Relaxed point defects in S3Bi2 (R-3m)

Each is one defect in a periodic cell, named by the atoms that it adds and removes. Nearby atoms may have rearranged, and its site needn't be the most stable one. Unless it was free, the lattice is the bulk crystal's, which may come from another functional.

One S vacancy (Bi20S29, charge +2), relaxed in r2SCAN+rVV10:
49
Lattice="-10.0425 3.4788 0 -4.017 -4.6384 -9.3633 -6.0255 -5.798 9.3633" pbc="T T T"
Bi -12.039 -2.317 -7.521
Bi -8.029 -2.301 -7.479
S -10.013 -3.46 -6.082
S -12.086 -0.011 -6.059
S -5.955 -3.45 -6.04
S -14.049 -3.441 -6.028
S -8.034 -4.683 -3.278
S -16.109 -4.648 -3.28
S -12.023 -4.63 -3.294
S -10.027 -1.204 -3.259
S -5.994 -1.123 -3.292
Bi -18.109 -5.858 -1.91
Bi -10.076 -5.84 -1.931
Bi -7.968 -2.306 -1.867
Bi -6.118 -5.867 -1.822
Bi -14.069 -5.796 -1.849
Bi -11.946 -2.371 -1.815
Bi -4.006 -2.2 -1.816
Bi -10.047 1.15 -1.83
S -7.861 -6.873 -0.139
S -10.209 -3.385 -0.132
S -4.022 -0.18 -0.144
S -16.046 -6.95 0.01
S -12.055 -6.953 -0.024
S -14.072 -3.51 0.037
S -6.043 -3.473 0.019
S -12.032 0.012 0.036
S -8.044 -0.012 -0.012
Bi -10.064 -8.134 1.882
Bi -16.062 -4.657 1.869
Bi -12.06 -4.642 1.876
Bi -7.992 -4.62 1.921
Bi -14.045 -1.151 1.85
Bi -6.037 -1.182 1.88
Bi -1.975 -1.188 1.878
Bi -10.046 -1.117 1.907
S -14.069 -5.85 3.308
S -10.032 -5.799 3.282
S -6.059 -5.776 3.298
S -12.06 -2.318 3.295
S -8.024 -2.316 3.323
S -3.999 -2.313 3.287
S -14.092 -3.503 6.022
S -6.022 -3.5 6.005
S -8.058 -6.945 6.091
S -10.057 -3.466 6.053
Bi -12.084 -4.587 7.46
Bi -8.021 -4.592 7.453
S -16.064 -2.327 9.348

One S vacancy (Bi20S29, charge -2), loosely relaxed in r2SCAN+rVV10:
49
Lattice="-10.0425 3.4788 0 -4.017 -4.6384 -9.3633 -6.0255 -5.798 9.3633" pbc="T T T"
Bi -8.014 -2.352 -7.456
Bi -12.189 -2.4 -7.415
S -5.983 -3.507 -6.098
S -12.013 0.026 -6.13
S -10.105 -3.402 -6.03
S -13.935 -2.267 -4.18
S -10.012 -1.131 -3.381
S -16.106 -4.801 -3.308
S -11.94 -4.819 -3.292
S -7.997 -4.517 -3.334
S -6.058 -1.18 -3.248
Bi -12.175 -2.393 -2.261
Bi -5.651 -5.433 -2.241
Bi -18.032 -5.794 -1.85
Bi -14.132 -5.825 -1.855
Bi -8.093 -2.296 -1.853
Bi -10.1 1.153 -1.909
Bi -9.933 -5.816 -1.815
Bi -4.17 -2.502 -1.806
S -14.065 -3.433 -0.123
S -16.062 -6.971 0.028
S -12.025 -6.987 -0.017
S -7.995 -6.964 0.023
S -10.049 -3.496 -0.037
S -12.062 0.028 0.01
S -10.07 3.417 0.044
S -6.092 -3.35 0.108
S -8.036 0.046 0.054
S -3.987 0.03 0.145
Bi -10.01 -8.095 1.815
Bi -16.053 -4.62 1.797
Bi -12.067 -4.61 1.758
Bi -8.082 -4.61 1.822
Bi -14.075 -1.152 1.848
Bi -10.068 -0.997 1.818
Bi -1.871 -1.261 1.855
Bi -6.014 -1.15 1.908
S -10.083 -5.778 3.247
S -12.032 -2.3 3.214
S -6.038 -5.782 3.261
S -14.017 -5.718 3.26
S -8.11 -2.282 3.252
S -3.992 -2.342 3.293
S -8.085 -7.038 6.081
S -10.047 -3.564 6.116
S -14.032 -3.515 6.115
S -6.035 -3.543 6.103
Bi -8.039 -4.71 7.534
Bi -12.036 -4.684 7.571

One Bi vacancy (Bi19S30, charge -3), relaxed in r2SCAN+rVV10:
49
Lattice="-10.0425 3.4788 0 -4.017 -4.6384 -9.3633 -6.0255 -5.798 9.3633" pbc="T T T"
Bi -12.073 -2.339 -7.555
Bi -8.039 -2.275 -7.52
S -14.066 -3.496 -6.078
S -10.04 -3.445 -6.115
S -6.039 -3.449 -6.112
S -12.085 -0.025 -6.124
S -16.055 -4.608 -3.294
S -12.038 -4.62 -3.282
S -8.032 -4.646 -3.265
S -10.104 -1.173 -3.281
S -6.015 -1.203 -3.277
S -14.08 -1.149 -3.266
Bi -18.08 -5.825 -1.889
Bi -10.039 -5.791 -1.861
Bi -6.002 -5.791 -1.799
Bi -14.066 -5.743 -1.835
Bi -12.05 -2.299 -1.801
Bi -7.989 -2.334 -1.799
Bi -4.016 -2.338 -1.796
Bi -10.089 1.114 -1.832
S -14.088 -3.544 -0.06
S -8.025 0.027 -0.077
S -16.074 -6.988 -0.048
S -12.063 -6.982 -0.045
S -8.035 -6.955 -0.011
S -10.065 -3.477 -0.029
S -6.087 -3.46 -0.038
S -11.986 0.023 -0.048
S -3.999 0.026 -0.005
Bi -10.059 -8.125 1.824
Bi -7.908 -4.695 1.928
Bi -16.045 -4.526 1.902
Bi -12.037 -4.508 1.908
Bi -10.088 -1.228 1.909
Bi -5.934 -1.234 1.895
Bi -2.101 -1.242 1.89
S -14.054 -5.751 3.308
S -10.056 -5.822 3.25
S -6.054 -5.838 3.299
S -11.948 -2.334 3.296
S -7.967 -2.332 3.307
S -4.009 -2.27 3.268
S -14.021 -3.459 6.032
S -8.097 -6.999 6.081
S -10.01 -3.522 6.055
S -6.021 -3.478 6.054
Bi -12.062 -4.625 7.472
Bi -8.055 -4.642 7.484
S -16.025 -2.318 9.312

One interstitial S atom (Bi20S31, charge -2), loosely relaxed in r2SCAN+rVV10:
51
Lattice="-10.0425 3.4788 0 -4.017 -4.6384 -9.3633 -6.0255 -5.798 9.3633" pbc="T T T"
Bi -12.017 -2.527 -7.666
Bi -8.033 -2.285 -7.491
S -12.053 -0.525 -6.174
S -14.028 -3.566 -6.15
S -10.044 -3.576 -6.127
S -6.019 -3.461 -6.03
S -16.052 -4.676 -3.354
S -8.176 -4.717 -3.408
S -12.087 -4.602 -3.324
S -5.935 -1.197 -3.293
S -14.064 -1.089 -3.297
S -10.067 -1.127 -3.33
Bi -18.048 -5.803 -1.889
Bi -14.07 -5.768 -1.868
Bi -10.049 -5.802 -1.891
Bi -6.08 -5.803 -1.936
Bi -8.058 -2.378 -1.944
Bi -12.053 -2.302 -1.913
Bi -9.958 1.148 -1.803
Bi -4.077 -2.35 -1.747
S -14.256 -3.382 -0.181
S -8.069 -6.939 -0.124
S -6.16 -3.553 -0.064
S -10.054 -3.516 -0.086
S -7.953 -0.239 -0.141
S -11.804 0.061 -0.073
S -16.033 -6.965 -0.03
S -20.002 -6.914 -0.012
S -12.092 -6.925 0.05
S -4.012 0.023 0.076
Bi -12.286 -4.527 1.726
Bi -13.928 -1.026 1.655
Bi -9.968 -1.253 1.799
Bi -1.91 -1.091 1.843
Bi -6.002 -1.244 1.862
Bi -8.047 -4.776 2.026
Bi -16.241 -4.578 2.01
Bi -9.951 -8.018 2.054
S -10.531 -5.508 3.211
S -5.581 -5.525 3.173
S -3.906 -2.294 3.226
S -12.054 -2.221 3.167
S -14.146 -5.741 3.302
S -7.995 -2.35 3.345
S -8.052 -6.945 3.515
S -13.941 -3.478 6.027
S -6.052 -3.553 6.081
S -9.979 -3.49 6.095
S -8.042 -6.959 6.394
Bi -12.004 -4.627 7.466
Bi -8.003 -4.585 7.651

One interstitial S atom (Bi20S31, charge -1, atomic moments summing to 0.7 μB), loosely relaxed in r2SCAN+rVV10:
51
Lattice="-10.0425 3.4788 0 -4.017 -4.6384 -9.3633 -6.0255 -5.798 9.3633" pbc="T T T"
Bi -11.994 -2.49 -7.608
Bi -8.025 -2.297 -7.519
S -14.013 -3.548 -6.118
S -10.014 -3.542 -6.102
S -6.006 -3.461 -6.051
S -12.041 -0.407 -6.149
S -16.062 -4.671 -3.359
S -8.11 -4.688 -3.397
S -12.079 -4.607 -3.334
S -5.923 -1.171 -3.295
S -14.052 -1.111 -3.302
S -10.049 -1.133 -3.312
Bi -18.052 -5.8 -1.907
Bi -14.073 -5.78 -1.882
Bi -10.041 -5.796 -1.92
Bi -6.074 -5.805 -1.939
Bi -8.027 -2.358 -1.915
Bi -12.042 -2.301 -1.916
Bi -4.026 -2.35 -1.769
Bi -9.937 1.119 -1.763
S -8.064 -6.948 -0.135
S -10.024 -3.498 -0.09
S -14.241 -3.436 -0.105
S -7.938 -0.22 -0.072
S -20.012 -6.925 0.01
S -16.037 -6.909 0.001
S -12.078 -6.931 -0.002
S -6.111 -3.544 -0.046
S -11.871 0.026 -0.033
S -3.989 0.01 0.056
Bi -12.252 -4.526 1.671
Bi -9.983 -1.234 1.828
Bi -13.966 -1.073 1.764
Bi -9.999 -8.133 1.899
Bi -8.042 -4.707 1.916
Bi -16.218 -4.583 1.944
Bi -5.983 -1.223 1.873
Bi -1.933 -1.139 1.861
S -14.132 -5.72 3.225
S -5.701 -5.619 3.238
S -10.451 -5.464 3.233
S -12.06 -2.269 3.202
S -7.98 -2.352 3.323
S -3.925 -2.312 3.279
S -8.419 -6.811 3.511
S -13.974 -3.513 6.051
S -9.993 -3.503 6.084
S -6.045 -3.533 6.057
S -7.961 -7.006 6.355
Bi -12.002 -4.646 7.476
Bi -8 -4.604 7.597

One interstitial Bi atom (Bi21S30, charge +5), relaxed in r2SCAN+rVV10:
51
Lattice="-10.0425 3.4788 0 -4.017 -4.6384 -9.3633 -6.0255 -5.798 9.3633" pbc="T T T"
Bi -12.009 -2.524 -7.633
Bi -8.051 -2.354 -7.489
S -12.058 -0.145 -6.289
S -13.999 -3.479 -6.091
S -10.043 -3.507 -6.063
S -5.982 -3.45 -6.136
S -8.036 -4.665 -3.451
S -16.126 -4.655 -3.418
S -12.109 -4.585 -3.399
S -5.986 -1.227 -3.333
S -14.059 -1.093 -3.338
S -10.011 -1.112 -3.345
S -1.965 -1.035 -2.588
Bi -6.093 -5.82 -2.006
Bi -14.12 -5.73 -2.017
Bi -10.065 -5.731 -2.005
Bi -8.041 -2.379 -1.99
Bi -12.07 -2.267 -1.978
Bi -18.114 -5.812 -1.948
Bi -4.212 -2.421 -1.68
Bi -9.775 1.018 -1.697
S -16.081 -6.999 -0.099
S -8.048 -6.94 -0.137
S -12.063 -6.794 0.025
S -14.013 -3.451 -0.002
S -10.055 -3.462 -0.046
S -6.032 -3.543 0.001
S -7.918 -0.104 -0.015
S -4.02 0.025 0.032
S -10.026 3.467 -0.002
S -12.101 -0.038 0.073
Bi -16.001 -4.738 1.534
Bi -10.141 -8.202 1.591
Bi -8.095 -4.538 1.606
Bi -12.183 -4.521 1.781
Bi -13.91 -1.062 1.848
Bi -10.008 -1.196 1.929
Bi -1.963 -1.163 1.862
Bi -5.946 -1.203 1.958
S -10.067 -5.782 3.205
S -6.041 -5.843 3.178
S -14.113 -5.728 3.188
S -8.025 -2.379 3.274
S -12.033 -2.283 3.332
S -3.932 -2.318 3.357
Bi -8.043 -7.051 4.271
S -9.981 -3.461 6.004
S -6.111 -3.479 6.019
S -14.054 -3.567 6.07
Bi -11.961 -4.687 7.436
Bi -8.062 -4.298 7.668

One interstitial Bi atom (Bi21S30, charge +3), relaxed in r2SCAN+rVV10:
51
Lattice="-10.0425 3.4788 0 -4.017 -4.6384 -9.3633 -6.0255 -5.798 9.3633" pbc="T T T"
Bi -12.075 -2.431 -7.578
Bi -8.146 -2.209 -7.526
S -5.959 -3.41 -6.299
S -12.164 0.012 -6.324
S -10.06 -3.427 -6.051
S -14.023 -3.515 -6.042
Bi -4.012 -2.319 -4.689
S -16.113 -4.616 -3.385
S -12.069 -4.594 -3.356
S -8.012 -4.648 -3.36
S -10.017 -1.237 -3.317
S -5.901 -1.172 -3.055
S -14.029 -1.081 -3.106
Bi -18.106 -5.819 -1.985
Bi -10.062 -5.787 -1.985
Bi -14.107 -5.736 -1.963
Bi -6.089 -5.833 -1.888
Bi -9.923 1.05 -1.853
Bi -11.95 -2.363 -1.846
Bi -8.061 -2.42 -1.821
Bi -3.98 -2.306 -1.31
S -12.136 -6.913 -0.124
S -7.989 -6.907 -0.11
S -9.985 -3.488 -0.051
S -10.06 3.402 -0.106
S -16.083 -6.948 -0.005
S -14.107 -3.471 0.034
S -8.009 -0.013 -0.008
S -6.061 -3.53 0.095
S -11.957 -0.046 0.112
S -3.99 0.074 0.092
Bi -10.076 -8.135 1.294
Bi -12.146 -4.596 1.829
Bi -16.034 -4.539 1.806
Bi -7.963 -4.602 1.874
Bi -9.985 -1.224 1.947
Bi -1.948 -1.249 1.881
Bi -14.035 -1.173 1.97
Bi -5.988 -1.141 1.971
S -10.064 -5.878 3.087
S -6.042 -5.791 3.343
S -14.077 -5.721 3.302
S -12.025 -2.363 3.339
S -3.979 -2.3 3.347
S -7.98 -2.342 3.372
S -14.034 -3.531 6.036
S -6.052 -3.502 6.001
S -10.07 -3.447 6.029
S -8.089 -7.026 6.284
Bi -8.083 -4.551 7.469
Bi -12.021 -4.527 7.564

One interstitial Bi atom (Bi21S30, charge +4, atomic moments summing to 0.7 μB), relaxed in r2SCAN+rVV10:
51
Lattice="-10.0425 3.4788 0 -4.017 -4.6384 -9.3633 -6.0255 -5.798 9.3633" pbc="T T T"
Bi -12.01 -2.512 -7.619
Bi -8.053 -2.343 -7.491
S -12.054 -0.119 -6.284
S -14.004 -3.471 -6.089
S -10.035 -3.499 -6.053
S -5.982 -3.445 -6.134
S -16.109 -4.654 -3.414
S -8.033 -4.66 -3.443
S -12.087 -4.59 -3.404
S -5.98 -1.216 -3.33
S -14.064 -1.092 -3.341
S -10.013 -1.108 -3.346
S -1.959 -1.108 -2.555
Bi -6.084 -5.822 -2.006
Bi -14.104 -5.739 -2.016
Bi -10.059 -5.746 -1.997
Bi -8.039 -2.374 -1.983
Bi -12.067 -2.274 -1.985
Bi -18.112 -5.817 -1.949
Bi -4.211 -2.422 -1.672
Bi -9.77 1.01 -1.681
S -16.065 -6.985 -0.096
S -8.051 -6.944 -0.139
S -10.058 -3.459 -0.059
S -20.044 -6.954 0
S -12.065 -6.816 0.01
S -14.028 -3.454 -0.035
S -6.056 -3.54 -0.003
S -7.909 -0.112 0.003
S -4.042 0.02 0.038
S -12.097 -0.049 0.065
Bi -16.003 -4.725 1.531
Bi -10.142 -8.185 1.594
Bi -8.102 -4.528 1.615
Bi -12.191 -4.521 1.767
Bi -13.912 -1.059 1.838
Bi -10.008 -1.187 1.924
Bi -1.96 -1.153 1.857
Bi -5.947 -1.195 1.961
S -10.096 -5.761 3.184
S -6.04 -5.83 3.162
S -14.118 -5.726 3.189
S -8.03 -2.378 3.279
S -12.044 -2.288 3.318
S -3.921 -2.315 3.349
Bi -8.056 -7.026 4.283
S -9.988 -3.483 6.007
S -6.102 -3.491 6.025
S -14.073 -3.575 6.066
Bi -11.964 -4.68 7.439
Bi -8.059 -4.341 7.666

S in place of one Bi atom (Bi19S31, charge +1), loosely relaxed in r2SCAN+rVV10:
50
Lattice="-10.0425 3.4788 0 -4.017 -4.6384 -9.3633 -6.0255 -5.798 9.3633" pbc="T T T"
Bi -8.015 -2.397 -7.465
Bi -12.001 -2.288 -7.436
S -14.032 -3.465 -6.083
S -10.022 -3.527 -6.067
S -6.007 -3.516 -6.068
S -12.012 0.036 -6.06
S -8.005 -4.695 -3.304
S -16.082 -4.621 -3.259
S -12.038 -4.62 -3.29
S -14.055 -1.187 -3.282
S -10.103 -1.159 -3.302
S -6.009 -1.149 -3.296
Bi -18.06 -5.803 -1.875
Bi -10.036 -5.805 -1.868
Bi -8.013 -2.359 -1.878
Bi -12.063 -2.295 -1.879
Bi -10.084 1.136 -1.869
Bi -6.019 -5.8 -1.809
Bi -14.041 -5.744 -1.83
Bi -4.032 -2.33 -1.835
S -6.074 -3.421 -0.061
S -8.031 -6.965 0.012
S -14.062 -3.57 -0.021
S -9.97 -3.508 0.045
S -4.009 -0.044 0.014
S -11.991 0.053 -0.045
S -16.056 -6.881 0.054
S -12.048 -6.88 0.051
S -8.052 -0.077 0.099
S -0.049 -0.038 0.063
Bi -15.99 -4.665 1.771
Bi -12.115 -4.696 1.787
Bi -8.069 -4.567 1.779
Bi -6.089 -1.241 1.791
Bi -1.933 -1.179 1.76
Bi -10.078 -1.066 1.783
Bi -10.011 -8.112 1.907
S -14.07 -1.157 2.324
S -5.635 -5.577 3.239
S -4.024 -2.752 3.23
S -8.093 -2.298 3.248
S -12.441 -2.082 3.229
S -14.043 -5.833 3.27
S -10.034 -5.76 3.253
S -10.072 -3.526 6.047
S -8.016 -6.936 6.055
S -14.002 -3.481 6.083
S -6.052 -3.492 6.092
Bi -8.062 -4.654 7.486
Bi -12.028 -4.633 7.458

Bi in place of one S atom (Bi21S29, charge -1), loosely relaxed in r2SCAN+rVV10:
50
Lattice="-10.0425 3.4788 0 -4.017 -4.6384 -9.3633 -6.0255 -5.798 9.3633" pbc="T T T"
Bi -12.031 -2.323 -7.524
Bi -8.065 -2.321 -7.493
S -14.069 -3.491 -6.108
S -10.091 -3.478 -6.062
S -6.118 -3.501 -6.083
S -11.981 0.013 -6.082
Bi -14.064 -1.172 -3.877
S -16.094 -4.677 -3.275
S -12.045 -4.695 -3.287
S -8.082 -4.655 -3.286
S -9.987 -1.17 -3.302
S -6.044 -1.138 -3.288
Bi -6.019 -5.786 -1.926
Bi -12.046 -2.315 -1.946
Bi -4.023 -2.321 -1.93
Bi -10.059 1.158 -1.86
Bi -18.094 -5.795 -1.82
Bi -14.064 -5.784 -1.844
Bi -10.042 -5.795 -1.813
Bi -8.025 -2.334 -1.835
S -16.091 -6.946 0.003
S -14.02 -3.472 0.015
S -6.011 -3.476 0.034
S -12.02 -0.002 -0.004
S -8.027 0.008 -0.007
S -0.03 -0.01 0.014
S -12.065 -6.959 0.054
S -8.137 -7.031 0.094
S -9.913 -3.532 0.079
S -4.028 0.123 0.064
Bi -16.003 -4.595 1.849
Bi -14.046 -1.164 1.847
Bi -10.044 -1.202 1.822
Bi -2.049 -1.165 1.815
Bi -10.019 -8.088 1.868
Bi -12.038 -4.626 1.869
Bi -8.024 -4.641 1.87
Bi -6.021 -1.177 1.858
S -10.035 -5.795 3.325
S -5.941 -5.799 3.313
S -14.027 -5.722 3.307
S -12.019 -2.297 3.296
S -8.023 -2.317 3.295
S -4.028 -2.32 3.297
S -8.025 -6.916 6.074
S -14.062 -3.469 6.096
S -10.042 -3.463 6.089
S -6.035 -3.47 6.102
Bi -12.059 -4.626 7.518
Bi -8.043 -4.618 7.539
